Relaxed point defects in SrLaInS4 (Pnma)

Each is one defect in a periodic cell, named by the atoms that it adds and removes. Nearby atoms may have rearranged, and its site needn't be the most stable one. Unless it was free, the lattice is the bulk crystal's, which may come from another functional.

In in place of one S atom (In13La12S47Sr12, charge +3), relaxed in r2SCAN+rVV10:
84
Lattice="11.4673 0 0 0 12.1923 0 0 0 14.4928" pbc="T T T"
S 1.529 3.106 0.086
S 1.556 7.111 0.146
S 1.532 11.118 0.085
La 7.197 1.018 1.201
S 5.011 2.899 1.373
S 5.003 7.112 1.377
S 5.013 11.325 1.37
La 7.009 5.069 1.486
La 7.012 9.154 1.487
In 10.793 3.086 1.59
In 10.859 7.111 1.627
In 10.798 11.139 1.591
Sr 2.632 1.016 1.8
Sr 2.988 5.064 2.197
Sr 2.991 9.161 2.2
S 8.471 3.005 2.797
S 8.552 7.113 2.77
S 8.473 11.22 2.793
S 0.031 1.016 3.04
S 0.118 5.055 3.057
S 0.124 9.169 3.056
In 5.155 1.01 3.985
S 5.889 5.085 4.275
S 5.879 9.141 4.273
S 3.038 2.933 4.417
S 3.04 11.299 4.411
S 2.843 7.111 4.452
Sr 8.836 1.018 4.976
Sr 8.806 5.076 4.983
Sr 8.8 9.15 4.988
In 5.131 7.111 5.645
La 1.329 1.019 5.764
La 1.327 5.076 5.774
La 1.327 9.147 5.773
S 10.798 3.042 5.906
S 10.782 7.114 5.926
S 10.8 11.184 5.908
In 5.093 3.403 6.009
In 5.095 10.82 6.015
S 7.378 3.001 7.038
S 7.382 11.244 7.029
S 4.286 1.015 7.18
S 7.272 7.123 7.205
S 4.075 5.168 7.462
S 4.069 9.06 7.462
S 0.785 1.016 8.529
S 0.718 5.087 8.538
S 0.718 9.14 8.537
La 10.191 3.047 8.685
La 10.171 7.114 8.694
La 10.19 11.179 8.686
In 6.403 1.016 8.823
In 6.361 5.162 8.96
In 6.358 9.055 8.972
Sr 2.645 3.075 9.577
Sr 2.626 7.113 9.606
Sr 2.644 11.15 9.58
S 8.676 1.016 9.997
S 8.665 5.079 10.023
S 8.666 9.148 10.024
S 5.573 3.056 10.194
S 5.573 11.166 10.191
S 5.557 7.108 10.38
S 11.355 3.066 11.426
S 11.357 11.16 11.426
S 11.327 7.111 11.468
S 2.921 1.016 11.757
S 2.904 5.081 11.781
S 2.905 9.141 11.782
Sr 8.483 3.067 12.221
Sr 8.486 11.158 12.224
Sr 8.446 7.113 12.277
In 0.572 1.017 12.806
In 0.575 5.099 12.91
In 0.575 9.123 12.909
S 6.472 1.015 13.02
La 4.466 3.052 13.025
La 4.465 11.17 13.024
La 4.415 7.11 13.105
S 6.454 5.064 13.211
S 6.452 9.16 13.212
S 9.872 1.022 14.332
S 9.845 5.061 14.4
S 9.848 9.172 14.4

In in place of one S atom (In13La12S47Sr12, charge +5), loosely relaxed in r2SCAN+rVV10:
84
Lattice="11.4673 0 0 0 12.1923 0 0 0 14.4928" pbc="T T T"
S 1.635 2.919 0.075
S 1.582 7.109 0.126
S 1.635 11.301 0.077
S 5.011 7.113 1.294
S 5.023 3.021 1.422
S 5.023 11.204 1.421
La 7.023 1.017 1.482
La 7.047 5.094 1.451
La 7.048 9.133 1.451
In 10.904 7.112 1.628
In 10.849 3.088 1.656
In 10.851 11.137 1.655
Sr 2.913 1.016 2.187
Sr 2.999 5.122 2.246
Sr 2.998 9.104 2.244
S 8.59 7.113 2.716
S 8.515 3.047 2.769
S 8.516 11.179 2.769
S 0.075 1.016 3.03
S 0.135 5.076 3.045
S 0.135 9.148 3.045
S 5.916 5.234 4.158
S 5.918 8.986 4.158
S 2.742 3.047 4.41
S 2.743 11.179 4.411
S 2.804 7.115 4.497
S 5.91 1.013 4.617
Sr 8.967 1.017 4.855
Sr 8.801 5.094 4.945
Sr 8.803 9.13 4.943
In 4.972 3.388 5.43
In 4.971 10.828 5.431
In 5.062 7.109 5.714
La 1.305 1.017 5.841
La 1.259 5.095 5.801
La 1.258 9.134 5.802
S 10.716 7.112 5.942
S 10.742 3.051 5.968
S 10.74 11.176 5.967
In 6.178 1.015 7.215
S 7.343 3.182 7.166
S 7.299 7.112 7.155
S 7.341 11.038 7.166
S 4.149 5.046 7.34
S 4.147 9.174 7.342
S 3.792 1.015 7.655
S 0.652 1.016 8.617
S 0.634 5.111 8.569
S 0.633 9.111 8.569
La 10.134 3.057 8.724
La 10.062 7.112 8.709
La 10.137 11.165 8.723
In 6.348 5.167 8.846
In 6.349 9.061 8.845
Sr 2.566 3.141 9.437
Sr 2.566 11.081 9.432
Sr 2.586 7.111 9.564
S 8.584 5.036 10.093
S 8.585 9.188 10.093
S 8.721 1.014 10.244
S 5.507 7.114 10.271
S 5.313 3.181 10.413
S 5.313 11.049 10.411
In 6.315 1.019 10.485
S 0.053 2.972 11.474
S 11.305 7.111 11.453
S 0.057 11.252 11.474
S 2.89 5.088 11.757
S 2.889 9.137 11.755
Sr 8.452 7.113 12.282
Sr 8.642 3.123 12.432
Sr 8.644 11.101 12.433
In 0.6 5.119 12.895
In 0.6 9.102 12.896
La 4.428 7.114 13.048
In 0.383 1.015 13.094
S 6.321 1.017 13.121
La 4.391 3.193 13.198
S 6.449 5.053 13.197
S 6.451 9.174 13.197
La 4.391 11.03 13.198
S 9.707 1.015 14.43
S 9.929 5.034 14.397
S 9.93 9.188 14.397

In in place of one S atom (In13La12S47Sr12, charge -1), loosely relaxed in r2SCAN+rVV10:
84
Lattice="11.4673 0 0 0 12.1923 0 0 0 14.4928" pbc="T T T"
S 1.529 3.073 0.106
S 1.54 7.113 0.126
S 1.528 11.151 0.107
La 7.027 1.019 1.307
S 4.964 3.033 1.272
S 4.967 7.113 1.282
S 4.968 11.191 1.269
La 6.989 5.08 1.484
La 6.992 9.144 1.485
In 10.769 3.058 1.605
In 10.83 7.111 1.602
In 10.772 11.168 1.611
Sr 2.763 1.016 1.99
Sr 2.981 5.069 2.213
Sr 2.983 9.158 2.211
S 8.437 3.009 2.823
S 8.552 7.111 2.75
S 8.436 11.222 2.822
S 11.464 1.019 3.028
S 0.083 5.068 3.016
S 0.086 9.155 3.019
In 5.404 1.002 4.15
S 5.896 5.199 4.183
S 5.905 9.013 4.181
S 2.759 2.987 4.328
S 2.773 11.245 4.33
S 2.8 7.117 4.433
Sr 8.823 1.017 5.042
Sr 8.757 5.082 5.024
Sr 8.764 9.142 5.017
In 5.131 7.108 5.643
La 1.328 5.047 5.737
La 1.328 9.184 5.737
La 1.388 1.018 5.806
In 5.206 3.234 5.794
In 5.218 10.973 5.799
S 10.785 3.035 5.913
S 10.784 7.114 5.908
S 10.786 11.191 5.912
S 7.393 7.119 7.156
S 7.568 3.119 7.258
S 7.576 11.132 7.265
S 4.186 5.129 7.362
S 4.187 9.082 7.361
S 3.967 1.016 7.682
S 0.761 5.093 8.53
S 0.763 9.135 8.53
S 0.694 1.02 8.586
La 10.183 3.057 8.704
La 10.198 7.114 8.684
La 10.188 11.175 8.705
In 6.332 1.012 8.843
In 6.434 5.098 8.876
In 6.433 9.122 8.879
Sr 2.711 3.039 9.511
Sr 2.732 7.114 9.483
Sr 2.708 11.191 9.513
S 8.65 1.019 10.04
S 8.707 5.121 10.082
S 8.707 9.108 10.078
S 5.627 3.09 10.282
S 5.618 7.109 10.285
S 5.623 11.129 10.282
S 11.326 3.06 11.474
S 11.336 7.115 11.478
S 11.326 11.169 11.477
S 2.899 5.097 11.736
S 2.895 9.128 11.734
S 2.888 1.015 11.757
Sr 8.435 3.058 12.219
Sr 8.436 11.169 12.217
Sr 8.465 7.115 12.288
In 0.564 1.018 12.878
In 0.583 5.086 12.905
In 0.582 9.142 12.908
La 4.433 3.061 13
La 4.446 7.115 13.02
La 4.434 11.158 13
S 6.427 1.014 13.073
S 6.458 5.082 13.188
S 6.461 9.143 13.188
S 9.804 1.022 14.353
S 9.83 5.049 14.38
S 9.831 9.178 14.384

In in place of one S atom (In13La12S47Sr12, charge -3), loosely relaxed in r2SCAN+rVV10:
84
Lattice="11.4673 0 0 0 12.1923 0 0 0 14.4928" pbc="T T T"
S 1.597 7.137 0.096
S 1.661 3.38 0.238
S 1.681 10.922 0.247
S 5.033 3.046 1.348
S 5.022 7.115 1.304
La 7.062 1.019 1.444
S 5.062 11.159 1.384
La 7.05 5.083 1.457
La 7.073 9.14 1.469
In 10.895 3.122 1.632
In 10.854 7.113 1.571
In 10.917 11.12 1.62
Sr 3.011 1.005 2.173
Sr 3.051 5.098 2.274
Sr 3.041 9.12 2.271
S 8.574 3.059 2.792
S 8.559 7.106 2.803
S 8.601 11.177 2.782
S 0.16 1.024 3
S 0.131 5.137 3.075
S 0.121 9.094 3.075
S 5.893 1.004 4.196
S 5.884 5.077 4.218
S 5.883 9.155 4.211
S 2.839 3.03 4.464
S 2.843 7.114 4.49
S 2.824 11.177 4.453
Sr 8.757 1.02 5.02
Sr 8.743 5.078 5.035
Sr 8.752 9.139 5.029
In 5.155 3.027 5.636
In 5.139 11.187 5.628
In 5.164 7.117 5.657
La 1.298 1.01 5.787
La 1.304 5.077 5.773
La 1.286 9.14 5.776
S 10.749 3.058 5.927
S 10.734 7.094 5.935
S 10.738 11.175 5.929
S 7.367 2.988 7.114
S 7.399 7.17 7.102
S 7.342 11.183 7.127
S 4.119 0.976 7.308
S 4.118 5.082 7.333
S 4.128 9.095 7.316
S 0.695 5.132 8.525
S 0.707 9.1 8.536
S 0.728 1.021 8.576
La 10.176 3.049 8.739
La 10.118 7.121 8.702
In 6.334 0.99 8.846
La 10.201 11.182 8.751
In 6.311 5.057 8.858
In 6.354 9.147 8.85
Sr 2.79 11.051 9.234
Sr 2.736 3.154 9.263
Sr 2.689 7.107 9.481
S 8.63 1.009 10.047
S 8.598 5.078 9.995
S 8.633 9.156 10.037
S 5.518 3.004 10.249
S 5.571 7.123 10.262
S 5.563 11.16 10.255
S 11.185 3.236 11.441
S 11.308 11.102 11.441
In 2.802 0.936 11.538
S 11.314 7.13 11.465
S 2.899 5.092 11.651
S 2.918 9.099 11.663
Sr 8.468 7.086 12.247
Sr 8.396 3.038 12.27
Sr 8.463 11.176 12.291
In 0.627 5.126 12.902
In 0.643 9.146 12.897
In 0.513 1.148 12.986
La 4.429 7.085 12.999
La 4.373 3.066 13.062
La 4.43 11.027 13.124
S 6.428 0.978 13.195
S 6.464 5.067 13.184
S 6.534 9.089 13.193
S 9.807 1.026 14.394
S 9.812 5.111 14.424
S 9.856 9.129 14.417

In in place of one S atom (In13La12S47Sr12, charge +2, atomic moments summing to 0.6 μB), relaxed in r2SCAN+rVV10:
84
Lattice="11.4673 0 0 0 12.1923 0 0 0 14.4928" pbc="T T T"
S 1.549 3.066 0.1
S 1.564 7.102 0.138
S 1.535 11.145 0.084
La 7.105 1 1.271
S 5.002 7.113 1.344
S 4.996 11.248 1.302
S 5.014 2.954 1.366
La 7.034 5.085 1.454
La 6.996 9.155 1.47
In 10.806 3.053 1.592
In 10.87 7.118 1.614
In 10.792 11.149 1.586
Sr 2.718 0.987 1.91
Sr 2.982 5.065 2.187
Sr 2.982 9.153 2.191
S 8.569 7.133 2.737
S 8.459 3.01 2.792
S 8.469 11.209 2.79
S 0.032 0.997 3.037
S 0.109 5.052 3.038
S 0.117 9.168 3.041
S 5.963 5.293 4.207
In 5.145 1.263 4.252
S 5.893 9.189 4.28
S 2.934 2.947 4.369
S 2.835 7.114 4.436
S 2.961 11.224 4.417
Sr 8.868 5.087 4.944
Sr 8.873 1.028 4.954
Sr 8.803 9.147 4.988
In 5.123 7.192 5.675
La 1.362 0.998 5.781
La 1.357 5.057 5.76
La 1.32 9.144 5.767
S 10.825 3.031 5.906
In 5.308 3.556 5.879
S 10.794 7.102 5.923
S 10.793 11.177 5.913
In 5.063 10.849 6.01
S 7.387 11.415 6.992
S 7.524 3.265 7.175
S 7.324 7.234 7.212
S 4.167 0.801 7.26
S 4.134 5.163 7.408
S 4.094 9.01 7.452
S 0.751 1.015 8.545
S 0.742 5.084 8.527
S 0.718 9.141 8.54
La 10.187 3.061 8.686
La 10.173 7.109 8.688
La 10.177 11.184 8.682
In 6.372 0.937 8.828
In 6.432 5.063 8.933
In 6.361 8.96 9.018
Sr 2.667 11.157 9.537
Sr 2.643 3.054 9.567
Sr 2.637 7.1 9.582
S 8.661 1.02 10.003
S 8.681 9.145 10.042
S 8.701 5.098 10.092
S 5.564 2.985 10.182
S 5.596 11.087 10.205
S 5.564 7.008 10.365
S 11.362 3.044 11.441
S 11.356 11.166 11.431
S 11.345 7.105 11.465
S 2.929 0.997 11.742
S 2.909 5.063 11.772
S 2.905 9.121 11.755
Sr 8.488 3.045 12.243
Sr 8.488 11.16 12.232
Sr 8.474 7.108 12.297
In 0.59 0.999 12.845
In 0.582 5.075 12.904
In 0.58 9.131 12.892
La 4.457 3.032 13.028
La 4.457 11.14 13.005
S 6.462 0.997 13.059
La 4.423 7.099 13.085
S 6.451 5.047 13.19
S 6.466 9.134 13.186
S 9.848 1.02 14.348
S 9.852 5.044 14.389
S 9.856 9.171 14.38

In in place of one Sr atom (In13La12S48Sr11, charge +1), relaxed in r2SCAN+rVV10:
84
Lattice="11.4673 0 0 0 12.1923 0 0 0 14.4928" pbc="T T T"
S 1.588 7.093 0.126
La 7.073 1.017 1.447
S 4.839 2.892 1.405
S 4.999 7.111 1.357
S 4.838 11.333 1.407
In 10.943 3.051 1.528
La 6.993 5.042 1.523
In 10.816 7.109 1.518
La 6.994 9.179 1.52
In 10.947 11.174 1.527
Sr 2.928 5.071 2.177
Sr 2.929 9.149 2.173
S 0.762 1.014 2.727
S 8.515 7.112 2.746
In 3.495 1.014 2.818
S 8.635 2.984 2.77
S 8.635 11.238 2.768
S 0.093 5.081 3.018
S 0.093 9.138 3.015
S 5.807 1.017 4.233
S 5.886 5.066 4.246
S 5.889 9.161 4.244
S 2.891 3.035 4.486
S 2.83 7.112 4.466
S 2.894 11.188 4.487
Sr 8.771 5.075 4.984
Sr 8.773 9.148 4.983
Sr 8.648 1.015 5.096
In 5.133 7.115 5.651
La 1.308 1.017 5.786
In 5.152 3.1 5.756
La 1.278 5.083 5.752
La 1.278 9.141 5.75
In 5.156 11.125 5.756
S 10.753 3.002 5.857
S 10.738 7.112 5.919
S 10.753 11.223 5.858
S 7.355 3.048 7.129
S 7.315 7.12 7.147
S 7.355 11.194 7.132
S 4.163 1.018 7.368
S 4.147 5.077 7.375
S 4.147 9.145 7.372
S 0.717 1.017 8.531
S 0.71 5.083 8.515
S 0.71 9.143 8.515
La 10.151 3.051 8.671
La 10.155 7.113 8.709
La 10.151 11.176 8.672
In 6.328 1.011 8.911
In 6.34 5.105 8.884
In 6.339 9.112 8.885
Sr 2.701 3.062 9.471
Sr 2.722 7.113 9.467
Sr 2.703 11.165 9.468
S 8.642 1.017 10.016
S 8.64 5.081 10.029
S 8.639 9.145 10.031
S 5.588 3.056 10.288
S 5.601 7.109 10.324
S 5.588 11.16 10.29
S 11.283 3.059 11.396
S 11.285 11.185 11.398
S 11.304 7.116 11.471
S 2.883 1.013 11.674
S 2.915 5.091 11.67
S 2.91 9.135 11.667
Sr 8.411 3.063 12.244
Sr 8.412 11.165 12.243
Sr 8.398 7.112 12.288
In 0.57 1.03 12.793
In 0.578 9.165 12.842
In 0.59 5.073 12.86
La 4.349 3.029 13.049
La 4.368 7.117 13.062
La 4.346 11.191 13.052
S 6.435 1.015 13.204
S 6.379 5.039 13.261
S 6.382 9.188 13.259
S 9.941 1.012 14.395
S 1.551 3.204 14.446
S 9.814 5.084 14.368
S 9.811 9.129 14.367
S 1.554 10.988 14.452

In in place of one La atom (In13La11S48Sr12, charge -2), relaxed in r2SCAN+rVV10:
84
Lattice="11.4673 0 0 0 12.1923 0 0 0 14.4928" pbc="T T T"
S 1.596 3.052 0.098
S 1.594 7.11 0.11
S 1.6 11.18 0.099
S 5.004 3.044 1.309
S 4.996 7.112 1.296
S 5.003 11.181 1.31
La 7.022 1.015 1.463
La 7.019 5.08 1.467
La 7.019 9.146 1.47
In 10.855 3.032 1.585
In 10.856 7.11 1.586
In 10.861 11.186 1.588
Sr 3.013 5.087 2.249
Sr 3.023 9.136 2.254
Sr 3.016 1.016 2.377
S 8.539 3.055 2.757
S 8.555 7.114 2.761
S 8.544 11.17 2.757
S 0.102 1.015 2.998
S 0.128 5.075 3.001
S 0.134 9.143 3
S 5.922 1.015 4.231
S 5.881 5.096 4.219
S 5.878 9.127 4.216
S 2.878 3.12 4.432
S 2.874 11.109 4.438
S 2.786 7.112 4.489
Sr 8.844 1.016 4.986
Sr 8.741 5.089 5.025
Sr 8.742 9.137 5.029
In 5.109 3.039 5.649
In 5.096 7.111 5.646
In 5.109 11.185 5.649
In 1.275 1.021 5.82
La 1.285 4.998 5.784
La 1.285 9.223 5.787
S 10.686 3.089 5.947
S 10.759 7.11 5.915
S 10.692 11.137 5.944
S 7.314 3.109 7.122
S 7.324 7.116 7.13
S 7.317 11.115 7.122
S 4.238 1.011 7.415
S 4.137 5.103 7.382
S 4.139 9.115 7.379
S 0.664 1.015 8.645
S 0.732 5.086 8.573
S 0.734 9.135 8.577
La 10.175 3.029 8.692
La 10.174 7.112 8.685
La 10.179 11.191 8.688
In 6.356 5.073 8.833
In 6.357 9.15 8.831
In 6.329 1.013 8.854
Sr 2.715 3.021 9.424
Sr 2.714 11.201 9.427
Sr 2.74 7.111 9.454
S 8.607 1.012 10.012
S 8.658 5.086 10.031
S 8.66 9.136 10.033
S 5.596 3.076 10.304
S 5.617 7.113 10.278
S 5.596 11.144 10.305
S 11.33 3.058 11.474
S 11.335 7.112 11.467
S 11.332 11.166 11.47
S 2.915 1.014 11.697
S 2.917 5.074 11.699
S 2.912 9.148 11.702
Sr 8.439 3.045 12.24
Sr 8.441 11.178 12.241
Sr 8.457 7.112 12.253
In 0.608 1.014 12.884
In 0.611 5.076 12.892
In 0.609 9.148 12.894
La 4.421 3.042 13.028
La 4.431 7.113 13.011
La 4.42 11.178 13.03
S 6.445 1.013 13.179
S 6.454 5.084 13.185
S 6.456 9.139 13.187
S 9.839 1.02 14.316
S 9.858 5.079 14.364
S 9.858 9.148 14.366

In in place of one La atom (In13La11S48Sr12, charge -1, atomic moments summing to 0.6 μB), loosely relaxed in r2SCAN+rVV10:
84
Lattice="11.4673 0 0 0 12.1923 0 0 0 14.4928" pbc="T T T"
S 1.594 3.051 0.106
S 1.598 7.109 0.12
S 1.594 11.181 0.107
S 4.98 3.034 1.322
S 4.972 7.112 1.325
S 4.981 11.189 1.322
La 7.017 1.018 1.462
La 6.996 5.078 1.477
La 6.998 9.144 1.481
In 10.841 3.063 1.568
In 10.862 7.11 1.587
In 10.842 11.164 1.571
Sr 3.001 1.015 2.345
Sr 3.012 5.057 2.298
Sr 3.017 9.164 2.301
S 8.532 3.058 2.754
S 8.541 7.111 2.761
S 8.532 11.169 2.753
S 0.092 1.018 2.997
S 0.128 5.074 3.016
S 0.131 9.148 3.012
S 5.893 1.015 4.232
S 5.815 5.063 4.233
S 5.813 9.157 4.23
S 2.783 7.11 4.506
S 2.789 2.97 4.577
S 2.789 11.256 4.579
Sr 8.778 1.015 4.987
Sr 8.718 5.081 5.02
Sr 8.717 9.142 5.019
In 1.083 1.017 5.609
In 5.114 3.012 5.702
In 5.093 7.11 5.669
In 5.114 11.21 5.699
La 1.269 5.025 5.803
La 1.271 9.197 5.801
S 10.701 3.053 5.895
S 10.734 7.113 5.916
S 10.703 11.168 5.899
S 7.358 3.119 7.127
S 7.32 7.116 7.119
S 7.357 11.105 7.126
S 4.312 1.012 7.445
S 4.14 5.089 7.395
S 4.141 9.129 7.396
S 0.803 1.014 8.334
S 0.737 5.08 8.575
S 0.738 9.143 8.574
La 10.206 3.034 8.665
La 10.181 7.11 8.691
La 10.207 11.19 8.67
In 6.368 5.076 8.838
In 6.369 9.147 8.838
In 6.371 1.012 8.9
Sr 2.752 3.023 9.413
Sr 2.753 11.201 9.416
Sr 2.747 7.111 9.456
S 8.667 1.016 10.01
S 8.678 5.075 10.019
S 8.68 9.146 10.018
S 5.631 3.074 10.314
S 5.631 7.112 10.282
S 5.63 11.146 10.317
S 11.347 3.032 11.442
S 11.349 11.192 11.443
S 11.342 7.111 11.467
S 2.926 1.016 11.688
S 2.924 5.075 11.69
S 2.921 9.147 11.691
Sr 8.452 3.052 12.243
Sr 8.452 7.113 12.244
Sr 8.454 11.172 12.241
In 0.622 1.015 12.891
In 0.623 5.071 12.879
In 0.622 9.153 12.88
La 4.424 3.05 13.027
La 4.421 7.113 13.029
La 4.421 11.172 13.027
S 6.451 1.013 13.181
S 6.455 5.089 13.198
S 6.456 9.137 13.202
S 9.858 1.018 14.337
S 9.873 5.078 14.36
S 9.876 9.149 14.361

Sr in place of one La atom (In24La23S96Sr25, charge -1), relaxed in r2SCAN+rVV10:
168
Lattice="-11.4673 -12.1923 0 11.4673 -12.1923 0 -11.4673 0 14.4928" pbc="T T T"
S 1.597 -21.332 0.097
S 1.598 -17.269 0.112
S -9.87 -13.218 0.097
S 1.599 -13.21 0.122
S 1.6 -9.147 0.122
S 1.598 -5.088 0.112
S -6.47 -17.27 1.304
S 4.998 -17.275 1.304
S -6.464 -13.205 1.307
S 5.001 -13.21 1.305
S -6.464 -9.147 1.308
S 5 -9.143 1.305
La -4.445 -19.301 1.459
La -4.443 -15.239 1.464
La 7.024 -15.246 1.459
La -4.441 -11.176 1.464
La 7.027 -11.176 1.459
La -4.442 -7.113 1.465
In -0.616 -21.346 1.579
In -0.613 -17.273 1.585
In -0.61 -13.209 1.588
In -0.609 -9.145 1.588
In -0.612 -5.08 1.585
In -0.616 -1.009 1.579
Sr -8.46 -15.234 2.24
Sr 3.005 -15.244 2.236
Sr 3.004 -11.176 2.23
Sr -8.46 -7.118 2.24
Sr 3.005 -7.108 2.237
Sr -8.462 -11.176 2.292
S -2.929 -21.33 2.756
S -2.918 -17.272 2.765
S -2.913 -13.209 2.769
S -2.913 -9.144 2.769
S -2.917 -5.08 2.766
S -2.93 -1.022 2.756
S 0.123 -19.308 3.004
S 0.125 -15.242 3.021
S -11.365 -11.177 2.978
S 0.126 -11.177 3.024
S 0.125 -7.112 3.021
S 0.123 -3.047 3.004
S -5.624 -19.3 4.213
S -5.588 -15.248 4.219
S -5.59 -11.175 4.215
S 5.869 -11.175 4.219
S -5.588 -7.102 4.22
S -5.623 -3.051 4.212
S -8.66 -17.263 4.472
S 2.807 -17.281 4.472
S -8.619 -13.237 4.466
S 2.815 -13.209 4.467
S -8.62 -9.115 4.466
S 2.814 -9.143 4.467
Sr -2.746 -19.298 5.011
Sr -2.721 -15.241 5.01
Sr -14.154 -11.177 4.99
Sr -2.726 -11.176 5.011
Sr -2.721 -7.112 5.01
Sr -2.746 -3.055 5.01
In -6.351 -21.337 5.648
In -6.348 -13.207 5.645
In 5.118 -13.206 5.648
In -6.349 -9.144 5.646
In -6.354 -17.266 5.651
In -6.354 -5.085 5.65
La -10.192 -15.2 5.771
La 1.296 -15.25 5.778
Sr -10.187 -11.176 5.782
La 1.299 -11.176 5.78
La -10.192 -7.152 5.771
La 1.296 -7.102 5.778
S -0.73 -17.27 5.927
S -12.256 -13.257 5.939
S -0.721 -13.207 5.925
S -12.256 -9.095 5.939
S -0.72 -9.145 5.925
S -0.73 -5.082 5.927
S -4.172 -21.338 7.131
S -4.138 -17.282 7.124
S -15.638 -13.202 7.131
S -4.117 -13.229 7.116
S -4.118 -9.119 7.117
S -4.138 -5.066 7.124
S -7.335 -19.305 7.364
S -7.312 -15.255 7.371
S -7.254 -11.177 7.384
S 4.119 -11.179 7.363
S -7.312 -7.102 7.371
S -7.334 -3.052 7.364
S -10.732 -19.301 8.555
S -10.72 -15.242 8.562
S 0.735 -15.245 8.554
S -10.73 -11.176 8.622
S 0.725 -11.176 8.554
S -10.72 -7.111 8.562
La -12.754 -17.263 8.702
La -1.286 -17.282 8.702
La -12.733 -13.191 8.703
La -1.293 -13.215 8.7
La -12.733 -9.161 8.703
La -1.294 -9.137 8.7
In -5.115 -19.315 8.833
In -5.11 -15.245 8.833
In -16.594 -11.177 8.832
In -5.11 -11.177 8.837
In -5.11 -7.109 8.834
In -5.114 -3.039 8.833
Sr -8.736 -21.338 9.474
Sr -8.724 -17.269 9.47
Sr -8.723 -13.199 9.466
Sr 2.731 -13.207 9.473
Sr -8.723 -9.153 9.465
Sr -8.724 -5.084 9.47
S -14.273 -15.232 10.015
S -2.806 -15.249 10.016
S -14.292 -11.177 10.014
S -2.812 -11.177 10.01
S -14.274 -7.121 10.014
S -2.806 -7.104 10.016
S -5.862 -21.339 10.277
S -5.845 -17.281 10.271
S -17.329 -13.208 10.276
S -5.838 -13.217 10.28
S -5.838 -9.137 10.28
S -5.844 -5.073 10.271
S -11.587 -21.336 11.451
S -11.586 -17.273 11.462
S -11.59 -13.216 11.483
S -0.119 -13.208 11.451
S -11.59 -9.135 11.482
S -11.586 -5.079 11.462
S -8.548 -23.368 11.711
S -8.545 -19.304 11.709
S -8.543 -15.239 11.713
S -8.543 -11.176 11.721
S -8.542 -7.114 11.713
S -8.545 -3.049 11.708
Sr -14.472 -13.207 12.248
Sr -3.001 -13.21 12.249
Sr -14.472 -9.146 12.247
Sr -3.001 -9.143 12.249
Sr -14.466 -17.268 12.251
Sr -14.466 -5.085 12.251
In -10.854 -23.368 12.891
In -10.851 -19.309 12.893
In -10.85 -15.245 12.9
In -10.853 -11.175 12.895
In -10.849 -7.107 12.9
In -10.851 -3.044 12.892
La -7.023 -17.276 13.019
La -18.498 -13.208 13.027
La -7.022 -13.209 13.021
La -18.498 -9.145 13.03
La -7.023 -9.144 13.021
La -7.023 -5.077 13.019
S -16.467 -15.237 13.177
S -4.999 -15.245 13.176
S -16.471 -11.175 13.178
S -5.002 -11.176 13.174
S -16.467 -7.116 13.178
S -4.999 -7.108 13.176
S -1.612 -11.175 14.329
S -13.061 -19.305 14.36
S -13.063 -15.242 14.373
S -13.061 -11.174 14.372
S -13.062 -7.106 14.373
S -13.061 -3.044 14.36
